Relaxed structures: amorphous Zn50Si23W20Mg7 oxide

A learned potential made each cell by melting and quenching, and DFT then relaxed it at 0 K.

A cell of the glass, with its volume free (Mg3O61Si9W7Zn19), relaxed in r2SCAN+rVV10:
99
Lattice="10.8097 0 0 0 10.8097 0 0 0 10.8097" pbc="T T T"
O 3.369 6.726 0.009
O 6.395 1.223 0.082
O 9.863 0.671 0.163
Zn 3.065 10.534 0.245
O 1.131 2.344 0.4
Zn 1.699 4.139 0.882
O 8.219 8.763 0.902
Zn 6.126 10.407 1.116
O 3.603 4.142 1.237
O 8.386 2.664 1.494
O 1.516 10.705 1.468
W 0.058 0.962 1.565
O 6.339 3.902 1.611
O 9.52 6.626 1.728
Mg 0.641 6.672 1.666
O 4.236 10.718 1.811
Mg 8.333 4.897 1.941
Si 8.306 7.619 2.111
O 7.097 6.564 2.407
W 4.798 3.925 2.509
O 0.956 4.927 2.49
O 0.144 2.403 2.721
O 10.12 10.645 2.769
O 6.592 0.287 2.876
O 4.323 2.291 3.068
O 1.342 7.869 3.079
Zn 7.412 2.114 3.236
Si 0.176 3.888 3.426
Zn 1.277 9.886 3.363
O 4.579 5.45 3.49
O 8.464 8.486 3.491
O 9.424 4.273 3.638
Zn 8.296 10.36 3.56
W 4.438 0.297 3.67
O 2.704 0.265 4.032
O 6.511 3.549 4.223
Zn 6.287 6.36 4.19
O 4.754 9.377 4.402
O 8.563 1.174 4.575
O 1.234 3.643 4.639
Si 1.065 7.634 4.679
Zn 8.983 7.419 4.993
O 5.162 1.079 5.124
Zn 3.545 5.841 5.114
O 10.708 6.586 5.12
O 0.613 9.165 5.104
Zn 8.171 4.284 5.183
O 7.7 6.083 5.452
O 2.277 7.091 5.612
O 5.054 7.105 5.635
Zn 5.517 2.85 5.732
O 3.895 4.137 5.844
O 0.031 1.853 5.933
Si 9.234 1.563 5.977
Si 1.262 2.902 6.079
W 4.698 8.798 6.234
O 8.559 2.932 6.532
O 3.225 9.714 6.641
Zn 10.456 9.508 6.691
O 2.484 2.03 6.752
O 8.94 8.293 6.76
O 6.132 9.683 6.76
Mg 0.66 6.055 6.922
O 9.129 0.31 7.023
O 1.481 4.239 7.022
Zn 8.36 6.539 7.485
Zn 2.335 0.251 7.637
W 3.503 3.759 7.644
Zn 7.819 9.651 7.57
O 4.977 2.786 7.723
O 9.94 5.338 7.967
O 7.083 5.298 8.105
O 4.553 8.001 8.132
Zn 9.501 3.528 8.179
O 0.698 9.964 8.249
O 3.72 5.401 8.326
O 1.172 7.318 8.416
O 0.198 2.138 8.713
Zn 9.707 0.659 8.997
Si 1.12 8.715 9.25
O 2.497 3.406 9.291
O 8.49 9.912 9.349
O 8.408 2.387 9.402
O 2.485 0.835 9.515
Zn 2.151 5.92 9.455
O 8.666 7.283 9.525
Si 1.532 2.143 9.638
Si 6.814 5.241 9.651
Zn 9.863 5.797 9.909
W 4.543 7.718 9.917
O 2.603 8.971 9.911
O 6.01 3.824 9.965
O 5.955 6.555 10.15
Si 9.026 8.666 10.243
O 10.705 8.683 10.405
O 8.115 4.859 10.654
O 0.77 5.59 10.736
W 7.306 2.719 10.78
O 5.241 9.118 10.757

A cell of the glass, with its volume free (Mg2O63Si9W8Zn19), relaxed in r2SCAN+rVV10:
101
Lattice="11.0464 0 0 0 11.0464 0 0 0 11.0464" pbc="T T T"
Zn 0.059 8.763 0.07
O 5.181 1.221 0.202
W 3.956 4.08 0.216
Zn 8.417 1.2 0.328
W 0.566 2.882 0.338
Zn 5.19 10.372 0.426
O 9.939 2.338 0.608
O 3.21 10.139 0.574
O 1.452 0.991 0.761
O 5.867 4.672 0.875
O 1.149 7.484 0.944
Si 8.846 9.494 1.379
O 7.85 10.774 1.456
O 10.398 9.848 1.647
O 3.735 3.641 1.94
O 5.573 9.428 2.102
Zn 0.193 0.373 2.224
O 1.043 2.978 2.15
O 7.704 5.698 2.22
O 10.304 6.196 2.194
O 5.182 6.794 2.21
Si 6.104 5.441 2.315
O 8.407 8.203 2.289
Si 0.78 6.897 2.419
Zn 3.102 10.226 2.586
O 1.748 5.637 2.75
Si 8.876 6.687 2.755
Mg 2.865 2.049 2.933
Si 4.985 8.211 2.986
Zn 6.463 0.014 3.058
O 4.347 0.613 3.205
O 9.805 1.192 3.214
O 7.057 2.023 3.365
O 3.457 8.51 3.447
Zn 0.431 4.257 3.504
O 1.607 0.243 3.555
O 5.52 4.722 3.622
Mg 3.408 4.965 3.551
O 0.698 7.966 3.597
O 9.297 3.888 3.933
W 8.684 2.211 4.104
O 8.89 6.798 4.362
O 5.846 8.073 4.377
O 7.767 10.293 4.386
O 3.127 3.232 4.48
Zn 8.006 8.458 4.599
Zn 5.191 3.171 4.686
Zn 2.103 7.637 4.803
Zn 4.351 0.245 5.089
O 0.613 2.031 5.282
O 0.445 4.833 5.332
O 3.202 6.046 5.267
W 1.055 0.321 5.414
Zn 9.667 5.332 5.51
O 10.693 10.266 5.526
O 8.598 1.697 5.825
O 5.36 1.726 5.881
Zn 1.796 3.578 5.893
O 2.678 10.807 5.917
Zn 8.866 10.753 5.886
Si 5.696 8.5 5.981
O 5.489 10.068 6.129
O 7.917 5.097 6.475
O 7.103 7.818 6.456
O 4.754 4.288 6.562
O 1.259 7.997 6.597
O 4.437 7.779 6.688
W 4.058 5.918 6.909
Zn 6.445 0.54 6.975
O 9.722 6.698 7.174
O 0.834 0.671 7.502
Zn 4.473 2.545 7.461
O 2.533 2.72 7.59
O 7.872 10.406 7.57
W 7.555 6.265 7.766
W 11.004 7.806 7.766
O 5.772 6.102 8.006
O 2.821 5.728 8.095
O 10.159 9.335 8.171
O 5.683 1.406 8.532
Si 1.739 1.64 8.482
O 7.974 7.896 8.775
Zn 10.727 0.112 8.981
O 8.037 5.339 9.242
O 0.549 7.199 9.33
W 8.053 9.65 9.264
O 2.755 0.756 9.432
O 0.539 2.118 9.524
O 9.019 0.152 9.795
O 5.044 3.471 9.826
Si 5.836 1.99 10.02
O 6.484 9.905 10.005
O 0.951 10.1 10.103
O 7.347 2.48 10.423
Zn 7.271 4.386 10.624
Zn 1.525 6.144 10.63
O 2.517 3.157 10.74
Si 2.158 10.987 10.733
O 8.99 8.867 10.885
O 0.388 4.595 10.965
O 3.381 5.717 10.981

A cell of the glass, with its volume free (Mg3O62Si8W8Zn19), relaxed in r2SCAN+rVV10:
100
Lattice="10.8489 0 0 0 10.8489 0 0 0 10.8489" pbc="T T T"
O 9.764 7.58 0.067
O 1.234 9.499 0.104
Si 6.576 9.932 0.138
O 0.532 3.335 0.503
O 1.596 6.028 0.498
O 10.129 0.671 0.59
O 5.971 3.819 0.552
W 10.761 5.006 0.643
Si 5.05 7.514 0.649
Zn 10.149 9.478 0.575
Mg 7.785 3.151 0.762
O 8.077 9.636 0.822
O 9.015 4.649 0.896
Zn 1.3 1.507 1.129
W 4.37 3.465 1.276
O 3.755 8.145 1.42
O 5.862 10.537 1.484
O 6.202 7.311 1.765
Zn 2.408 6.757 2.046
O 2.667 2.356 2.206
Zn 8.057 8.187 2.176
O 5.016 2.039 2.37
O 7.902 2.192 2.45
O 3.92 4.781 2.393
Zn 7.522 0.272 2.55
O 10.826 5.59 2.456
O 10.276 8.821 2.508
O 0.97 0.336 2.633
Zn 4.622 9.478 2.598
O 8.323 6.49 2.948
Si 3.662 1.529 3.19
Zn 6.421 6.071 3.176
O 3.459 10.833 3.426
O 6.451 4.174 3.452
Si 9.598 5.716 3.57
W 10.785 10.155 3.587
Si 7.746 3.226 3.723
O 7.357 9.429 3.713
O 2.442 7.152 3.841
O 9.284 0.232 3.85
O 9.078 4.177 3.933
Mg 4.676 4.236 4.386
O 5.003 9.132 4.545
O 4.907 6.253 4.573
O 3.838 2.347 4.651
O 10.139 6.588 4.768
Si 3.387 6.722 5.039
O 0.915 9.666 5.034
O 7.527 2.321 5.064
Zn 3.118 9.601 5.149
W 6.674 9.03 5.407
O 7.127 7.337 5.641
Mg 8.702 0.868 5.669
O 3.061 5.218 5.743
O 10.509 1.412 5.98
O 5.771 4.045 6.041
O 2.905 0.387 6.248
Si 3.649 1.804 6.227
O 3.239 7.867 6.183
O 8.084 9.942 6.193
Zn 5.942 5.957 6.336
Zn 10.733 6.43 6.435
Zn 0.941 0.229 6.566
Zn 10.392 3.135 6.609
O 0.673 4.666 6.562
O 2.652 2.898 6.916
Si 2.236 4.492 6.947
O 5.078 1.694 6.984
W 6.882 2.957 7.063
O 8.532 3.865 7.084
O 5.668 9.48 7.059
O 7.584 1.314 7.411
Zn 4.453 8.061 7.764
O 5.224 6.367 7.982
O 10.353 7.359 7.975
O 1.232 9.936 8.057
Zn 7.894 10.302 8.186
Zn 5.268 0.21 8.299
O 2.473 4.864 8.499
O 0.044 2.791 8.613
O 6.359 3.561 8.65
O 9.703 0.094 8.738
O 8.072 8.502 8.914
Zn 9.097 4.127 8.96
O 2.998 8.139 9.182
O 7.919 5.77 9.272
W 9.138 7.15 9.283
Zn 1.899 3.089 9.4
Zn 5.908 5.344 9.433
O 3.703 10.821 9.446
W 2.234 9.782 9.495
O 6.674 0.054 9.692
O 10.455 5.386 9.687
W 10.215 1.41 9.774
Zn 2.815 6.233 9.81
O 1.355 1.171 9.996
O 8.728 2.499 10.025
O 5.719 8.618 10.483
O 3.368 3.325 10.667
O 4.614 6.164 10.697

A cell of the glass, with its volume free (Mg3O61Si9W7Zn19), relaxed in r2SCAN+rVV10:
99
Lattice="10.859 0 0 0 10.859 0 0 0 10.859" pbc="T T T"
O 9.444 5.011 0.047
O 1.26 5.737 0.087
O 4.619 7.761 0.119
Zn 9.178 9.677 0.174
Mg 3.26 6.268 0.398
O 8.289 7.927 0.433
Si 4.598 9.396 0.372
O 0.344 9.569 0.397
O 6.481 5.977 0.556
O 0.43 2.698 0.855
Zn 9.4 3.285 1.131
Zn 1.009 7.774 1.263
O 4.17 4.844 1.403
Zn 8.983 6.374 1.541
O 8.095 2.066 1.63
O 4.46 2.398 1.679
O 4.314 9.684 1.916
O 8.717 10.34 1.9
O 2.712 7.417 2.104
Zn 4.803 0.651 2.38
O 10.41 7.362 2.446
Zn 6.016 5.425 2.455
Si 8.045 0.805 2.602
Zn 0.982 3.233 2.609
Si 4.018 3.707 2.606
O 7.91 5.215 2.711
O 10.105 4.019 2.949
O 5.642 7.338 2.861
Zn 9.941 9.343 2.97
O 0.92 10.015 3.105
O 6.546 0.531 3.219
O 2.602 3.677 3.34
W 4 7.805 3.375
O 3.232 0.749 3.57
O 5.121 4.164 3.733
Si 8.809 4.427 3.825
O 8.988 0.872 3.992
O 0.621 1.742 3.985
W 1.688 0.304 4.243
Zn 10.344 6.874 4.38
O 4.008 9.223 4.458
O 8.071 3.187 4.614
O 3.645 6.544 4.567
O 9.28 8.537 4.57
O 9.165 5.457 5.023
Mg 6.186 10.853 5.056
Si 8.721 1.84 5.273
Mg 4.469 4.967 5.444
O 6.787 9.11 5.522
Zn 0.9 2.961 5.559
O 1.622 10.037 5.733
Si 8.303 8.652 5.836
O 0.963 4.76 5.879
O 2.277 1.66 5.958
O 4.603 0.423 6.09
O 7.668 0.976 6.205
O 0.37 7.289 6.154
O 9.968 2.208 6.27
Zn 3.484 9.611 6.324
Zn 7.852 5.536 6.538
O 5.836 5.785 6.615
Zn 0.2 9.128 6.738
O 3.504 3.833 6.845
O 8.14 7.398 6.797
O 9.165 9.794 6.779
W 3.887 1.947 6.885
Si 0.515 5.866 6.911
Zn 5.933 7.799 6.884
O 5.714 2.599 6.977
O 4.133 8.291 7.441
O 7.876 3.949 7.709
Zn 9.729 3.369 7.821
O 10.081 5.39 7.859
W 8.044 0.038 7.985
O 6.672 9.904 8.149
Si 6.683 2.976 8.218
O 1.502 5.999 8.249
O 1.155 9.651 8.348
O 3.577 1.428 8.48
Zn 5.493 5.46 8.487
Zn 2.753 4.403 8.551
Zn 3.066 7.35 8.637
O 7.488 1.658 8.771
O 6.615 7.153 8.955
O 0.238 3.404 9.211
O 9.137 10.524 9.339
O 5.814 3.679 9.396
O 3.867 5.74 9.419
O 10.3 7.34 9.719
W 10.748 5.682 9.772
O 1.286 0.928 10.008
W 1.653 9.922 10.014
O 2.625 3.254 10.14
Si 1.173 2.545 10.286
O 2.152 8.114 10.267
O 3.521 10.252 10.338
W 6.583 7.57 10.667
Zn 4.497 3.369 10.796
O 6.193 9.52 10.845

A cell of the glass, with its volume free (Mg3O62Si8W8Zn19), relaxed in r2SCAN+rVV10:
100
Lattice="10.9827 0 0 0 10.9827 0 0 0 10.9827" pbc="T T T"
O 0.534 8.53 0.433
O 8.553 7.659 0.564
Mg 4.279 7.612 0.672
O 6.536 3.339 0.831
O 10.781 6.257 0.804
Zn 10.419 4.278 0.945
Zn 6.816 8.677 0.907
Zn 0.872 10.386 0.96
O 2.132 4.358 1.21
O 2.788 1.801 1.259
Zn 7.992 5.939 1.346
W 4.17 10.974 1.438
O 5.021 9.376 1.503
O 7.711 10.242 1.567
O 2.657 7.176 1.741
O 10.407 0.257 1.798
O 6.252 6.864 1.88
O 2.558 10.278 1.969
W 0.938 7.13 2.083
O 8.762 4.447 2.169
O 0.223 3.192 2.414
W 8.831 0.143 2.627
W 1.974 2.735 2.605
Mg 7 3.264 2.636
O 4.961 0.908 2.693
O 8.266 1.793 2.941
O 0.57 8.619 3.036
O 0.738 5.918 3.366
Si 6.466 6.729 3.466
O 1.675 1.245 3.593
Zn 9.76 3.756 3.689
O 8.046 7.17 3.696
O 2.927 3.694 3.762
Mg 1.886 9.993 3.775
O 6.489 5.118 3.889
O 9.073 10.303 4.174
O 5.91 2.733 4.332
O 5.411 7.566 4.327
Zn 5.172 0.978 4.757
O 3.384 9.198 4.826
O 5.888 10.215 4.905
O 9.472 5.208 5.021
Si 8.711 6.631 5.092
Zn 0.435 1.306 5.18
O 10.258 2.681 5.179
Si 6.11 4.088 5.161
Si 4.967 8.944 5.18
Zn 0.323 6.058 5.264
O 0.837 10.471 5.425
Zn 2.95 4.504 5.545
Zn 10.213 9.481 5.483
O 9.972 7.58 5.625
O 3.478 0.891 5.872
O 4.862 4.837 5.911
O 7.207 3.908 6.346
O 7.617 6.745 6.251
Zn 2.577 10.155 6.329
O 1.695 5.669 6.375
Zn 9.011 3.223 6.518
Zn 5.671 6.545 6.638
O 5.14 8.38 6.725
O 2.358 3.123 6.868
O 8.515 1.24 7.084
Si 3.329 1.866 7.18
O 9.331 9.647 7.306
Zn 8.978 7.61 7.542
O 4.851 2.251 7.616
Zn 1.091 4.472 7.754
Zn 5.828 3.9 7.89
O 2.016 9.248 7.934
O 10.271 3.582 8.073
W 8.787 0.062 8.339
O 2.585 1.02 8.371
O 5.64 5.769 8.444
Zn 5.993 9.052 8.408
O 4.579 10.377 8.488
O 7.478 7.687 8.72
O 10.206 7.055 9.021
O 7.131 10.77 8.976
Zn 5.561 1.248 9.175
O 6.827 2.873 9.236
W 2.91 10.079 9.223
O 9.851 1.22 9.358
O 1.754 5.384 9.388
Si 10.158 2.837 9.509
Si 6.524 6.61 9.514
O 3.549 3.202 9.926
O 9.541 9.619 9.887
Zn 2.077 1.872 10.197
O 1.648 10.961 10.326
O 0.493 3.027 10.417
O 7.32 5.416 10.367
O 5.8 7.802 10.38
O 3.254 8.792 10.376
O 9.002 3.49 10.5
Si 7.331 3.711 10.516
W 10.003 8.019 10.5
W 2.889 4.712 10.587
O 4.533 0.549 10.74
O 4.234 5.794 10.887
